Relaxed surfaces of CsCaYTe3 (P21/m)

Miller indices refer to the conventional cell with roughly a = 7.8 Å, b = 4.5 Å, c = 12.6 Å, beta = 90.2°. A slab's termination, or an adsorbate's site, needn't be the most stable one. Unless it was free, the lattice is the bulk crystal's, which may come from another functional.

A (101) slab (4 Ca, 4 Cs, 12 Te and 4 Y atoms), relaxed in r2SCAN+rVV10:
24
Lattice="4.5104 0 0 0 14.7701 0 0 0 26.9653" pbc="T T F"
Cs 1.128 11.511 8.121
Te 3.383 14.737 8.052
Te 3.383 4.103 8.566
Y 1.128 1.868 8.729
Te 3.383 8.462 8.751
Ca 1.128 6.348 8.86
Te 1.128 1.864 11.659
Cs 3.383 13.632 11.681
Ca 3.383 3.987 11.837
Y 3.383 8.608 11.753
Te 1.128 6.355 12.002
Te 1.128 10.622 11.953
Te 3.383 4.148 15.012
Te 3.383 8.415 14.963
Ca 1.128 10.783 15.128
Y 1.128 6.162 15.212
Cs 1.128 1.138 15.284
Te 3.383 12.906 15.306
Ca 3.383 8.422 18.105
Te 1.128 6.308 18.215
Y 3.383 12.902 18.236
Te 1.128 10.667 18.399
Cs 3.383 3.259 18.844
Te 1.128 0.033 18.913

A (101) slab (4 Ca, 4 Cs, 12 Te and 4 Y atoms), relaxed in r2SCAN+rVV10:
24
Lattice="4.5104 0 0 0 14.7701 0 0 0 27.1138" pbc="T T F"
Te 1.128 1.864 8.077
Cs 3.383 13.638 8.095
Ca 3.383 3.775 8.633
Te 1.128 10.418 8.677
Te 1.128 6.304 8.809
Y 3.383 8.421 9.058
Cs 1.128 1.039 11.692
Te 3.383 4.085 11.771
Ca 1.128 10.769 11.833
Y 1.128 6.056 12.012
Te 3.383 8.372 12.029
Te 3.383 12.817 12.089
Te 1.128 6.177 15.025
Te 1.128 10.622 15.085
Y 3.383 12.939 15.102
Te 1.128 0.139 15.342
Ca 3.383 8.225 15.281
Cs 3.383 3.186 15.422
Y 1.128 10.574 18.055
Te 3.383 12.69 18.305
Te 3.383 8.577 18.437
Ca 1.128 0.45 18.48
Te 3.383 2.36 19.037
Cs 1.128 5.357 19.019

A (102) slab (6 Ca, 6 Cs, 18 Te and 6 Y atoms), relaxed in r2SCAN+rVV10:
36
Lattice="4.5104 0 0 0 20.1226 0 0 0 30.7569" pbc="T T F"
Cs 3.383 3.844 7.763
Te 3.383 0.292 8.291
Ca 1.128 18.464 9.007
Te 3.383 16.23 9.411
Te 3.383 12.154 10.199
Y 1.128 14.174 10.268
Te 1.128 3.351 10.572
Y 3.383 1.35 11.119
Cs 1.128 9.225 11.423
Te 1.128 19.433 11.993
Ca 3.383 17.148 12.559
Te 3.383 6.58 12.875
Te 1.128 15.081 13.053
Ca 1.128 4.557 13.45
Cs 3.383 12.274 14.031
Te 3.383 2.273 14.177
Y 1.128 0.199 15.08
Te 1.128 9.556 15.271
Te 3.383 18.328 15.486
Y 3.383 7.562 15.677
Te 1.128 5.488 16.58
Cs 1.128 15.61 16.726
Ca 3.383 3.204 17.307
Te 3.383 12.803 17.704
Te 1.128 1.181 17.882
Ca 1.128 10.736 18.198
Te 3.383 8.451 18.764
Cs 3.383 18.659 19.334
Y 1.128 6.411 19.638
Te 3.383 4.41 20.185
Y 3.383 13.71 20.489
Te 1.128 15.73 20.558
Te 1.128 11.654 21.346
Ca 3.383 9.42 21.75
Te 1.128 7.469 22.465
Cs 1.128 3.918 22.994

A (101) slab (6 Ca, 6 Cs, 18 Te and 6 Y atoms), relaxed in r2SCAN+rVV10 with the first 12 atoms held:
36
Lattice="4.5104 0 0 0 14.7701 0 0 0 33.6085" pbc="T T F"
Te 3.383 4.106 14.833
Cs 1.128 1.072 15.113
Y 1.128 6.132 15.089
Te 3.383 8.381 15.071
Ca 1.128 10.749 15.265
Te 3.383 12.852 15.528
Te 1.128 6.142 18.081
Ca 3.383 8.246 18.344
Cs 3.383 3.152 18.496
Te 1.128 10.613 18.537
Y 3.383 12.863 18.519
Te 1.128 0.118 18.775
Te 3.383 14.73 8.062
Cs 1.128 11.543 8.183
Te 3.383 4.141 8.46
Y 1.128 1.885 8.641
Ca 1.128 6.404 8.807
Te 3.383 8.518 8.801
Te 1.128 1.893 11.557
Ca 3.383 4.017 11.708
Y 3.383 8.643 11.82
Cs 3.383 13.655 11.773
Te 1.128 6.388 11.935
Te 1.128 10.653 12.061
Te 3.383 8.342 21.548
Te 3.383 12.607 21.673
Cs 1.128 5.339 21.836
Y 1.128 10.351 21.788
Ca 1.128 0.207 21.9
Te 3.383 2.331 22.052
Te 1.128 10.476 24.807
Ca 3.383 12.591 24.802
Y 3.383 2.34 24.967
Te 1.128 0.083 25.149
Cs 3.383 7.452 25.426
Te 1.128 4.264 25.547
